Relaxed structures: Ia-3 Mg3P2(110) on R-3m B6P(10-11)

1 cell of Mg3P2(110) on 4 of B6P(10-11), with [1-11] along [1-10-1]; the film is strained by +1.6% and −0.2% in the plane and −0.2% along its normal. The learned potential PET-MAD placed the film on the substrate, for up to three pairs of terminations. DFT then relaxed up to 6 Å on each side of the interface, with the rest of the substrate held and the rest of the film rigid, and the same atoms of each slab alone.

The interface (192 B, 60 Mg and 72 P atoms), relaxed in r2SCAN+rVV10:
324
Lattice="10.4682 0 0 3.6537 9.8099 0 0 0 53.76" pbc="T T F"
P 6.282 4.36 7.379
P 11.517 4.36 7.379
P 8.109 9.265 7.379
P 13.343 9.265 7.379
B 2.199 1.526 8.226
B 7.433 1.526 8.226
B 3.554 2.469 8.169
B 8.789 2.469 8.169
B 4.026 6.431 8.226
B 9.26 6.431 8.226
B 5.381 7.373 8.169
B 10.615 7.373 8.169
B 3.708 0.77 8.577
B 8.942 0.77 8.577
B 2.019 3.204 8.578
B 7.253 3.204 8.578
B 5.535 5.675 8.577
B 10.769 5.675 8.577
B 3.846 8.109 8.578
B 9.08 8.109 8.578
B 2.183 0.376 9.523
B 7.417 0.376 9.523
B 1.116 1.918 9.522
B 6.35 1.918 9.522
B 4.657 2.037 9.451
B 9.891 2.037 9.451
B 3.535 3.653 9.451
B 8.769 3.653 9.451
B 4.01 5.281 9.523
B 9.244 5.281 9.523
B 2.943 6.823 9.522
B 8.177 6.823 9.522
B 6.484 6.941 9.451
B 11.718 6.941 9.451
B 5.362 8.558 9.451
B 10.596 8.558 9.451
B 3.676 0.843 10.356
B 8.911 0.843 10.356
B 2.073 3.152 10.357
B 7.308 3.152 10.357
B 5.503 5.748 10.356
B 10.737 5.748 10.356
B 3.9 8.057 10.357
B 9.134 8.057 10.357
B 3.642 2.53 10.82
B 8.876 2.53 10.82
B 5.469 7.434 10.82
B 10.703 7.434 10.82
B 2.183 1.517 11.005
B 7.417 1.517 11.005
B 4.01 6.422 11.005
B 9.244 6.422 11.005
P 6.324 4.393 11.41
P 11.558 4.393 11.41
P 8.151 9.298 11.41
P 13.385 9.298 11.41
P 4.639 3.222 12.296
P 9.873 3.222 12.296
P 6.465 8.127 12.296
P 11.699 8.127 12.296
B 1.724 1.198 12.668
B 6.958 1.198 12.668
B 3.551 6.103 12.668
B 8.785 6.103 12.668
B 0.253 0.176 12.876
B 5.487 0.176 12.876
B 2.08 5.081 12.876
B 7.314 5.081 12.876
B 5.463 1.857 13.344
B 10.697 1.857 13.344
B 3.647 4.471 13.344
B 8.881 4.471 13.344
B 7.29 6.762 13.344
B 12.524 6.762 13.344
B 5.474 9.376 13.344
B 10.708 9.376 13.344
B 2.794 0.799 14.156
B 8.028 0.799 14.156
B 1.724 2.339 14.156
B 6.958 2.339 14.156
B 4.621 5.704 14.156
B 9.855 5.704 14.156
B 3.551 7.244 14.156
B 8.785 7.244 14.156
B 4.513 0.641 14.277
B 9.748 0.641 14.277
B 2.176 4.006 14.277
B 7.41 4.006 14.277
B 6.34 5.546 14.277
B 11.574 5.546 14.277
B 4.003 8.911 14.277
B 9.237 8.911 14.277
B 5.487 1.874 15.089
B 10.721 1.874 15.089
B 3.671 4.488 15.089
B 8.905 4.488 15.089
B 7.314 6.779 15.089
B 12.548 6.779 15.089
B 5.498 9.393 15.089
B 10.732 9.393 15.089
B 1.82 1.264 15.557
B 7.054 1.264 15.557
B 3.647 6.169 15.557
B 8.881 6.169 15.557
B 0.349 0.242 15.765
B 5.583 0.242 15.765
B 2.176 5.147 15.765
B 7.41 5.147 15.765
P 4.496 3.123 16.137
P 9.73 3.123 16.137
P 6.322 8.028 16.137
P 11.556 8.028 16.137
P 2.812 1.953 17.034
P 8.046 1.953 17.034
P 4.639 6.858 17.034
P 9.873 6.858 17.034
B 6.958 4.834 17.406
B 12.193 4.834 17.406
B 8.785 9.739 17.406
B 14.019 9.739 17.406
B 5.487 3.812 17.614
B 10.721 3.812 17.614
B 7.314 8.717 17.614
B 12.548 8.717 17.614
B 3.636 0.588 18.082
B 8.87 0.588 18.082
B 1.82 3.202 18.082
B 7.054 3.202 18.082
B 5.463 5.493 18.082
B 10.697 5.493 18.082
B 3.647 8.107 18.082
B 8.881 8.107 18.082
B 5.131 1.07 18.894
B 10.366 1.07 18.894
B 2.794 4.435 18.894
B 8.028 4.435 18.894
B 6.958 5.975 18.894
B 12.193 5.975 18.894
B 4.621 9.34 18.894
B 9.855 9.34 18.894
B 5.583 2.737 19.015
B 10.817 2.737 19.015
B 4.513 4.277 19.015
B 9.747 4.277 19.015
B 7.41 7.642 19.015
B 12.644 7.642 19.015
B 6.34 9.182 19.015
B 11.574 9.182 19.015
B 3.66 0.605 19.827
B 8.894 0.605 19.827
B 1.845 3.219 19.827
B 7.079 3.219 19.827
B 5.487 5.51 19.827
B 10.721 5.51 19.827
B 3.671 8.124 19.827
B 8.905 8.124 19.827
B 7.054 4.9 20.295
B 12.288 4.9 20.295
B 8.881 9.805 20.295
B 14.115 9.805 20.295
B 5.583 3.878 20.503
B 10.817 3.878 20.503
B 7.41 8.783 20.503
B 12.644 8.783 20.503
P 7.918 1.864 20.846
P 2.662 1.85 20.892
P 4.511 6.767 20.858
P 9.718 6.753 20.891
P 0.996 0.688 21.782
P 6.215 0.684 21.762
P 2.803 5.583 21.771
P 8.05 5.596 21.794
B 5.069 3.535 22.089
B 12.13 8.427 22.082
B 10.411 3.592 22.212
B 7 8.498 22.228
B 8.953 2.585 22.265
B 5.548 7.485 22.292
B 3.617 2.516 22.408
B 10.676 7.419 22.402
B 5.208 1.922 22.797
B 10.487 1.948 22.835
B 3.6 4.212 22.825
B 8.9 4.24 22.844
B 12.264 6.818 22.812
B 10.667 9.117 22.811
B 7.079 6.854 22.877
B 5.489 9.149 22.857
B 6.208 3.184 23.453
B 5.127 4.718 23.479
B 13.267 8.08 23.458
B 12.204 9.613 23.453
B 8.95 1.449 23.565
B 7.894 2.976 23.572
B 5.531 6.364 23.611
B 4.484 7.885 23.588
B 11.415 3.118 23.837
B 10.334 4.684 23.837
B 3.801 1.488 23.875
B 2.713 3.032 23.886
B 10.858 6.385 23.864
B 9.776 7.946 23.872
B 7.999 8.047 23.868
B 6.921 9.607 23.85
B 5.377 2.061 24.533
B 10.351 1.783 24.577
B 8.733 4.144 24.592
B 3.78 4.316 24.583
B 6.927 6.721 24.64
B 12.455 6.952 24.563
B 5.31 9.072 24.612
B 10.875 9.238 24.561
B 5.448 3.788 24.909
B 12.554 8.714 24.904
B 8.799 2.45 25.043
B 5.351 7.392 25.093
B 3.91 2.715 25.244
B 10.273 3.469 25.23
B 10.952 7.598 25.226
B 6.83 8.425 25.274
P 0.167 0.069 25.52
P 7.221 4.972 25.528
P 6.334 0.805 25.616
P 2.867 5.62 25.666
P 7.863 1.836 26.707
P 4.296 6.815 26.745
Mg 9.707 8.528 26.877
Mg 4.05 1.628 27.133
Mg 11.33 6.207 27.052
P 10.631 3.862 27.179
Mg 6.673 6.545 27.331
P 7.257 8.889 27.283
Mg 10.285 1.424 27.389
Mg 8.222 4.093 27.699
Mg 3.274 7.956 28.923
Mg 4.704 4.942 29.02
P 11.059 7.909 29.069
Mg 1.258 3.047 29.273
Mg 2.631 0.159 29.448
Mg 8.07 0.567 29.358
P 3.765 2.614 29.504
P 7.201 5.452 29.499
Mg 8.565 7.643 29.532
P 0.194 0.52 29.633
P 3.728 6.39 31.063
Mg 8.323 4.111 31.233
Mg 11.604 6.595 31.176
Mg 5.003 1.421 31.385
P 10.899 4.09 31.443
P 7.476 8.921 31.437
Mg 6.215 6.626 31.536
P 7.51 1.7 31.599
Mg 3.034 3.96 31.672
Mg 10.13 1.642 31.77
Mg 2.701 0.354 33.418
P 7.577 5.374 33.357
Mg 3.271 7.54 33.416
Mg 8.579 7.818 33.473
Mg 8.01 0.151 33.634
P 4.042 2.572 33.555
P 11.094 7.489 33.553
P 0.182 0.232 33.747
Mg 6.585 3.058 33.688
Mg 10.125 5.031 33.684
Mg 3.123 4.041 35.392
Mg 6.517 6.299 35.447
P 7.298 8.825 35.47
Mg 9.925 1.869 35.607
Mg 4.771 1.286 35.721
P 7.347 1.581 35.664
P 3.937 6.484 35.665
P 11.048 4.139 35.857
Mg 11.827 6.666 35.88
Mg 4.754 8.929 35.936
Mg 8.104 0.1 37.639
P 4.042 2.924 37.581
Mg 8.222 7.93 37.641
Mg 6.68 3.008 37.693
P 10.65 0.584 37.773
P 7.252 5.477 37.773
Mg 1.524 2.804 37.911
Mg 9.768 5.145 37.853
Mg 4.605 5.427 37.91
P 10.768 7.591 37.969
Mg 4.891 9.032 39.614
P 7.183 1.453 39.69
Mg 4.547 1.606 39.669
Mg 12.054 6.346 39.831
Mg 9.699 1.717 39.939
P 10.876 4.03 39.886
P 7.468 8.936 39.882
Mg 6.735 6.456 40.099
P 4.101 6.609 40.08
Mg 10.047 8.839 40.155
P 0.532 0.455 41.801
Mg 6.672 2.665 41.843
Mg 9.729 5.288 41.831
Mg 1.528 2.924 41.906
P 4.033 2.562 41.985
Mg 4.623 5.032 42.031
P 11.107 7.483 41.986
Mg 3.084 0.087 42.147
Mg 3.191 7.928 42.119
P 7.227 5.145 42.166
Mg 9.91 1.445 43.835
Mg 10.26 8.976 43.849
P 10.661 3.976 43.885
P 7.335 1.631 44.098
P 3.913 6.368 44.127
Mg 6.495 6.698 44.146
Mg 11.812 6.212 44.175
Mg 4.751 1.752 44.347
P 7.698 8.966 44.337
Mg 8.13 4.073 44.452
Mg 3.252 8.124 45.736
Mg 1.36 2.986 45.832
Mg 4.889 4.688 45.94
Mg 2.685 0.367 46.081
Mg 8.799 7.263 46.068
P 11.203 7.889 46.063
Mg 8.13 0.517 46.191
P 10.644 0.682 46.198
P 7.212 5.443 46.285
P 3.694 2.61 46.454

The strained slab of Ia-3 Mg3P2(110) alone (60 Mg and 40 P atoms), relaxed in r2SCAN+rVV10:
100
Lattice="10.4682 0 0 3.6537 9.8099 0 0 0 33.6" pbc="T T F"
P 10.667 3.877 7.045
Mg 9.936 1.54 7.198
P 3.931 6.453 7.209
Mg 10.167 9.071 7.207
P 7.39 1.597 7.274
P 7.691 9.151 7.422
Mg 12.033 5.868 7.49
Mg 6.219 7.16 7.464
Mg 4.923 1.711 7.715
Mg 8.307 3.967 7.776
P 11.138 7.756 9.095
Mg 11.589 3.056 9.237
Mg 4.652 5.048 9.176
Mg 3.32 7.872 9.208
P 7.214 5.57 9.332
P 0.226 0.542 9.406
Mg 2.746 0.281 9.467
Mg 8.062 0.505 9.54
Mg 8.6 7.763 9.494
P 3.692 2.72 9.602
Mg 8.298 4.194 11.225
P 3.764 6.385 11.318
Mg 11.622 6.533 11.278
Mg 4.999 1.463 11.459
P 10.875 4.06 11.511
P 7.482 8.959 11.506
Mg 6.267 6.668 11.556
Mg 10.156 1.588 11.721
P 7.52 1.744 11.68
Mg 2.99 3.982 11.783
P 7.574 5.404 13.413
Mg 2.698 0.384 13.474
Mg 3.267 7.57 13.472
Mg 8.575 7.848 13.53
P 4.038 2.602 13.611
P 11.09 7.519 13.61
Mg 8.006 0.181 13.691
Mg 6.582 3.088 13.744
Mg 10.122 5.061 13.741
P 0.179 0.262 13.803
Mg 3.12 4.071 15.449
Mg 6.513 6.329 15.503
P 7.295 8.855 15.527
P 7.343 1.611 15.72
Mg 9.921 1.899 15.663
P 3.934 6.514 15.722
Mg 4.767 1.315 15.777
P 11.044 4.169 15.914
Mg 11.823 6.696 15.936
Mg 4.75 8.959 15.992
P 4.038 2.954 17.638
Mg 8.101 0.13 17.695
Mg 6.676 3.038 17.75
Mg 8.219 7.96 17.697
P 10.646 0.614 17.829
P 7.248 5.507 17.829
Mg 9.765 5.175 17.91
Mg 1.52 2.834 17.968
Mg 4.601 5.457 17.966
P 10.765 7.621 18.026
P 7.179 1.483 19.747
Mg 4.543 1.636 19.726
Mg 4.887 9.062 19.671
P 10.873 4.06 19.943
Mg 12.05 6.375 19.887
P 7.465 8.966 19.939
Mg 9.696 1.747 19.996
P 4.098 6.639 20.136
Mg 6.731 6.486 20.156
Mg 10.043 8.869 20.212
P 0.528 0.485 21.858
Mg 6.669 2.695 21.899
Mg 9.726 5.318 21.887
P 4.029 2.592 22.042
Mg 1.525 2.954 21.963
P 11.103 7.513 22.043
Mg 4.619 5.061 22.087
Mg 3.08 0.117 22.204
P 7.224 5.175 22.223
Mg 3.188 7.958 22.175
Mg 9.907 1.475 23.891
P 10.657 4.006 23.941
Mg 10.257 9.006 23.905
P 7.331 1.661 24.155
Mg 11.809 6.242 24.231
P 3.909 6.398 24.183
Mg 6.491 6.728 24.202
Mg 4.747 1.782 24.403
P 7.694 8.996 24.393
Mg 8.127 4.103 24.508
Mg 3.248 8.154 25.793
Mg 1.356 3.016 25.888
Mg 4.886 4.718 25.997
Mg 2.681 0.397 26.137
Mg 8.796 7.293 26.124
P 11.2 7.919 26.119
Mg 8.127 0.547 26.247
P 10.64 0.712 26.254
P 7.209 5.473 26.341
P 3.69 2.64 26.51

The interface (192 B, 60 Mg and 72 P atoms), relaxed in r2SCAN+rVV10:
324
Lattice="10.4682 0 0 3.6537 9.8099 0 0 0 53.76" pbc="T T F"
P 6.282 4.36 7.395
P 11.517 4.36 7.395
P 8.109 9.265 7.395
P 13.343 9.265 7.395
B 2.199 1.526 8.241
B 7.433 1.526 8.241
B 3.554 2.469 8.184
B 8.789 2.469 8.184
B 4.026 6.431 8.241
B 9.26 6.431 8.241
B 5.381 7.373 8.184
B 10.615 7.373 8.184
B 3.708 0.77 8.592
B 8.942 0.77 8.592
B 2.019 3.204 8.593
B 7.253 3.204 8.593
B 5.535 5.675 8.592
B 10.769 5.675 8.592
B 3.846 8.109 8.593
B 9.08 8.109 8.593
B 2.183 0.376 9.539
B 7.417 0.376 9.539
B 1.116 1.918 9.537
B 6.35 1.918 9.537
B 4.657 2.037 9.466
B 9.891 2.037 9.466
B 3.535 3.653 9.466
B 8.769 3.653 9.466
B 4.01 5.281 9.539
B 9.244 5.281 9.539
B 2.943 6.823 9.537
B 8.177 6.823 9.537
B 6.484 6.941 9.466
B 11.718 6.941 9.466
B 5.362 8.558 9.466
B 10.596 8.558 9.466
B 3.676 0.843 10.371
B 8.911 0.843 10.371
B 2.073 3.152 10.372
B 7.308 3.152 10.372
B 5.503 5.748 10.371
B 10.737 5.748 10.371
B 3.9 8.057 10.372
B 9.134 8.057 10.372
B 3.642 2.53 10.835
B 8.876 2.53 10.835
B 5.469 7.434 10.835
B 10.703 7.434 10.835
B 2.183 1.517 11.02
B 7.417 1.517 11.02
B 4.01 6.422 11.02
B 9.244 6.422 11.02
P 6.324 4.393 11.425
P 11.558 4.393 11.425
P 8.151 9.298 11.425
P 13.385 9.298 11.425
P 4.639 3.222 12.312
P 9.873 3.222 12.312
P 6.465 8.127 12.312
P 11.699 8.127 12.312
B 1.724 1.198 12.683
B 6.958 1.198 12.683
B 3.551 6.103 12.683
B 8.785 6.103 12.683
B 0.253 0.176 12.891
B 5.487 0.176 12.891
B 2.08 5.081 12.891
B 7.314 5.081 12.891
B 5.463 1.857 13.359
B 10.697 1.857 13.359
B 3.647 4.471 13.359
B 8.881 4.471 13.359
B 7.29 6.762 13.359
B 12.524 6.762 13.359
B 5.474 9.376 13.359
B 10.708 9.376 13.359
B 2.794 0.799 14.171
B 8.028 0.799 14.171
B 1.724 2.339 14.171
B 6.958 2.339 14.171
B 4.621 5.704 14.171
B 9.855 5.704 14.171
B 3.551 7.244 14.171
B 8.785 7.244 14.171
B 4.513 0.641 14.293
B 9.748 0.641 14.293
B 2.176 4.006 14.293
B 7.41 4.006 14.293
B 6.34 5.546 14.293
B 11.574 5.546 14.293
B 4.003 8.911 14.293
B 9.237 8.911 14.293
B 5.487 1.874 15.104
B 10.721 1.874 15.104
B 3.671 4.488 15.104
B 8.905 4.488 15.104
B 7.314 6.779 15.104
B 12.548 6.779 15.104
B 5.498 9.393 15.104
B 10.732 9.393 15.104
B 1.82 1.264 15.572
B 7.054 1.264 15.572
B 3.647 6.169 15.572
B 8.881 6.169 15.572
B 0.349 0.242 15.78
B 5.583 0.242 15.78
B 2.176 5.147 15.78
B 7.41 5.147 15.78
P 4.496 3.123 16.152
P 9.73 3.123 16.152
P 6.322 8.028 16.152
P 11.556 8.028 16.152
P 2.812 1.953 17.05
P 8.046 1.953 17.05
P 4.639 6.858 17.05
P 9.873 6.858 17.05
B 6.958 4.834 17.421
B 12.193 4.834 17.421
B 8.785 9.739 17.421
B 14.019 9.739 17.421
B 5.487 3.812 17.629
B 10.721 3.812 17.629
B 7.314 8.717 17.629
B 12.548 8.717 17.629
B 3.636 0.588 18.097
B 8.87 0.588 18.097
B 1.82 3.202 18.097
B 7.054 3.202 18.097
B 5.463 5.493 18.097
B 10.697 5.493 18.097
B 3.647 8.107 18.097
B 8.881 8.107 18.097
B 5.131 1.07 18.909
B 10.366 1.07 18.909
B 2.794 4.435 18.909
B 8.028 4.435 18.909
B 6.958 5.975 18.909
B 12.193 5.975 18.909
B 4.621 9.34 18.909
B 9.855 9.34 18.909
B 5.583 2.737 19.03
B 10.817 2.737 19.03
B 4.513 4.277 19.03
B 9.747 4.277 19.03
B 7.41 7.642 19.03
B 12.644 7.642 19.03
B 6.34 9.182 19.03
B 11.574 9.182 19.03
B 3.66 0.605 19.842
B 8.894 0.605 19.842
B 1.845 3.219 19.842
B 7.079 3.219 19.842
B 5.487 5.51 19.842
B 10.721 5.51 19.842
B 3.671 8.124 19.842
B 8.905 8.124 19.842
B 7.054 4.9 20.31
B 12.288 4.9 20.31
B 8.881 9.805 20.31
B 14.115 9.805 20.31
B 5.583 3.878 20.518
B 10.817 3.878 20.518
B 7.41 8.783 20.518
B 12.644 8.783 20.518
P 2.66 1.845 20.91
P 7.915 1.862 20.864
P 4.514 6.769 20.87
P 9.722 6.755 20.906
P 0.995 0.684 21.807
P 6.209 0.681 21.786
P 2.808 5.585 21.78
P 8.053 5.6 21.799
B 5.07 3.523 22.104
B 12.137 8.432 22.099
B 10.406 3.597 22.227
B 7.002 8.496 22.243
B 8.953 2.583 22.284
B 5.549 7.483 22.303
B 3.615 2.509 22.426
B 10.679 7.422 22.416
B 5.2 1.912 22.838
B 3.608 4.21 22.83
B 12.269 6.82 22.814
B 10.667 9.117 22.827
B 10.49 1.956 22.86
B 8.888 4.242 22.852
B 7.088 6.856 22.88
B 5.487 9.139 22.879
B 6.202 3.176 23.478
B 5.144 4.708 23.483
B 13.271 8.075 23.476
B 12.196 9.618 23.479
B 8.95 1.457 23.592
B 7.886 2.976 23.585
B 5.557 6.352 23.609
B 4.488 7.863 23.613
B 10.314 4.705 23.844
B 3.791 1.483 23.902
B 2.712 3.04 23.887
B 11.407 3.149 23.857
B 10.856 6.396 23.878
B 9.772 7.947 23.891
B 8.007 8.042 23.876
B 6.917 9.593 23.878
B 10.348 1.836 24.609
B 5.396 2.06 24.591
B 8.687 4.17 24.598
B 3.794 4.327 24.576
B 6.961 6.724 24.644
B 12.434 6.96 24.556
B 5.308 9.04 24.633
B 10.844 9.223 24.576
B 5.49 3.819 24.932
B 12.5 8.691 24.916
B 8.784 2.47 25.06
B 5.395 7.328 25.101
B 10.223 3.532 25.238
B 10.959 7.629 25.241
B 3.886 2.717 25.268
B 6.848 8.398 25.295
P 0.138 0.112 25.509
P 7.226 5.04 25.572
P 6.312 0.723 25.662
P 2.89 5.664 25.651
P 7.853 1.804 26.703
P 4.541 6.475 26.752
Mg 2.6 3.55 27.044
Mg 11.052 6.463 27.047
Mg 4.392 1.335 27.051
P 10.594 3.94 27.234
P 7.227 8.815 27.251
Mg 4.783 8.766 27.435
Mg 10.277 1.549 27.514
Mg 8.031 4.108 27.625
Mg 8.011 0.231 28.98
Mg 5.158 5.039 28.995
Mg 8.378 7.619 29.04
P 3.884 2.758 29.246
Mg 2.744 0.39 29.411
P 10.97 7.535 29.395
P 0.181 0.046 29.461
Mg 10.191 5.08 29.648
P 7.596 5.269 29.721
Mg 2.976 7.524 29.769
P 7.668 8.965 31.248
Mg 4.982 1.62 31.334
Mg 2.791 3.897 31.281
P 7.484 1.223 31.391
Mg 10.086 1.337 31.437
P 4.133 6.1 31.408
Mg 8.044 3.684 31.618
Mg 6.645 6.658 31.626
Mg 10.189 8.591 31.606
P 10.728 3.792 31.695
Mg 3.198 7.61 33.318
Mg 2.938 0.058 33.372
P 3.719 2.584 33.396
Mg 9.999 5.438 33.532
P 0.358 0.243 33.591
Mg 4.845 4.854 33.646
P 7.421 5.15 33.589
Mg 8.247 0.425 33.806
P 11.122 7.708 33.783
Mg 1.175 2.688 33.861
P 4.116 6.493 35.507
Mg 4.643 1.689 35.566
Mg 8.178 3.669 35.564
Mg 6.754 6.577 35.619
P 10.724 4.153 35.699
P 7.326 9.046 35.699
Mg 12.067 6.373 35.837
Mg 9.843 8.714 35.779
Mg 4.679 8.995 35.836
P 7.189 1.349 35.895
Mg 1.311 2.791 37.54
P 7.257 5.021 37.616
Mg 4.621 5.175 37.595
Mg 8.475 0.104 37.756
P 3.889 2.694 37.808
P 10.951 7.598 37.812
Mg 9.774 5.285 37.865
Mg 3.156 0.215 38.025
P 0.522 0.367 38.005
Mg 6.468 2.598 38.081
P 11.059 4.038 39.726
Mg 6.752 6.204 39.785
Mg 12.06 6.482 39.842
Mg 9.836 8.828 39.787
P 7.524 1.236 39.924
P 4.107 6.153 39.922
Mg 4.677 8.624 40.003
Mg 10.067 1.721 40.057
Mg 3.139 3.695 40.053
P 7.318 8.706 40.116
Mg 6.605 2.705 41.761
Mg 9.999 4.963 41.816
P 10.773 7.485 41.85
P 0.37 0.232 42.02
Mg 2.943 0.569 41.961
P 7.431 5.149 42.014
Mg 11.913 9.754 42.059
P 4.08 2.813 42.2
Mg 4.855 5.303 42.235
Mg 8.203 7.611 42.292
P 7.536 1.602 43.929
Mg 11.759 6.523 43.975
Mg 4.764 8.565 44.022
Mg 10.149 1.632 44.055
P 10.801 4.076 44.12
P 7.291 9.11 44.181
Mg 5.019 1.509 44.344
Mg 2.856 3.748 44.31
Mg 8.132 4.122 44.28
P 3.886 6.191 44.416
Mg 8.418 7.538 45.731
Mg 8.054 0.078 45.79
Mg 2.471 0.824 46.049
Mg 5.352 4.679 46.02
P 0.114 0.088 46.095
P 10.963 7.542 46.228
P 3.971 2.68 46.303
Mg 10.115 5.151 46.322
Mg 2.987 7.547 46.31
P 7.681 5.295 46.445

The strained slab of Ia-3 Mg3P2(110) alone (60 Mg and 40 P atoms), relaxed in r2SCAN+rVV10:
100
Lattice="10.4682 0 0 3.6537 9.8099 0 0 0 33.6" pbc="T T F"
P 7.603 1.599 7.064
P 7.361 9.121 7.241
P 10.651 4.225 7.316
Mg 11.676 6.534 7.329
Mg 10.056 1.775 7.463
P 3.702 6.216 7.466
Mg 5.097 8.274 7.461
Mg 5.229 1.225 7.586
Mg 8.072 3.926 7.682
Mg 2.604 3.951 7.784
Mg 8.339 7.769 9.071
P 0.243 0.067 9.196
Mg 8.029 0.315 9.184
Mg 2.789 0.408 9.388
P 3.999 2.711 9.403
Mg 5.058 5.063 9.362
P 10.908 7.652 9.429
P 7.559 5.353 9.641
Mg 10.193 5.169 9.689
Mg 3.001 7.468 9.681
Mg 10.178 1.285 11.388
Mg 2.793 3.931 11.414
P 7.651 8.985 11.361
P 7.532 1.262 11.55
Mg 5.013 1.578 11.5
Mg 8.065 3.738 11.626
P 4.106 6.164 11.553
P 10.727 3.806 11.735
Mg 6.652 6.686 11.7
Mg 10.171 8.626 11.689
Mg 2.936 0.084 13.441
Mg 3.196 7.636 13.386
P 3.718 2.61 13.464
Mg 9.998 5.464 13.601
P 0.357 0.269 13.66
Mg 4.843 4.88 13.715
P 7.42 5.176 13.658
Mg 8.246 0.451 13.874
Mg 1.173 2.714 13.93
P 11.121 7.734 13.851
Mg 4.641 1.715 15.635
Mg 8.177 3.695 15.633
P 4.115 6.519 15.575
Mg 6.753 6.603 15.688
P 10.723 4.179 15.767
Mg 9.841 8.74 15.848
P 7.325 9.072 15.767
Mg 12.065 6.399 15.906
Mg 4.678 9.021 15.904
P 7.188 1.375 15.964
Mg 1.31 2.817 17.609
P 7.255 5.047 17.685
Mg 4.62 5.201 17.663
Mg 8.473 0.13 17.825
P 3.887 2.72 17.876
Mg 9.772 5.311 17.933
P 10.949 7.624 17.881
Mg 3.154 0.241 18.093
P 0.521 0.394 18.074
Mg 6.466 2.624 18.149
P 11.057 4.064 19.794
Mg 6.751 6.23 19.853
Mg 12.059 6.508 19.911
Mg 9.835 8.854 19.855
P 7.522 1.262 19.993
P 4.106 6.179 19.991
Mg 10.066 1.747 20.125
Mg 3.137 3.721 20.122
Mg 4.675 8.65 20.072
P 7.316 8.732 20.185
Mg 6.604 2.731 21.83
Mg 9.997 4.989 21.884
P 10.772 7.511 21.919
Mg 2.942 0.595 22.03
P 0.369 0.258 22.088
P 7.43 5.175 22.083
Mg 11.912 9.78 22.128
P 4.079 2.839 22.269
Mg 4.853 5.329 22.304
Mg 8.202 7.637 22.361
P 7.534 1.628 23.997
Mg 11.758 6.549 24.044
Mg 10.148 1.658 24.124
Mg 4.763 8.591 24.091
P 10.799 4.102 24.189
Mg 8.131 4.149 24.349
P 7.289 9.136 24.25
Mg 5.018 1.535 24.413
Mg 2.855 3.774 24.379
P 3.885 6.217 24.485
Mg 8.417 7.564 25.8
Mg 8.052 0.104 25.858
Mg 2.469 0.85 26.117
Mg 5.351 4.705 26.088
P 0.113 0.114 26.163
P 10.962 7.568 26.297
P 3.97 2.707 26.372
Mg 10.113 5.177 26.391
Mg 2.986 7.573 26.379
P 7.679 5.321 26.514
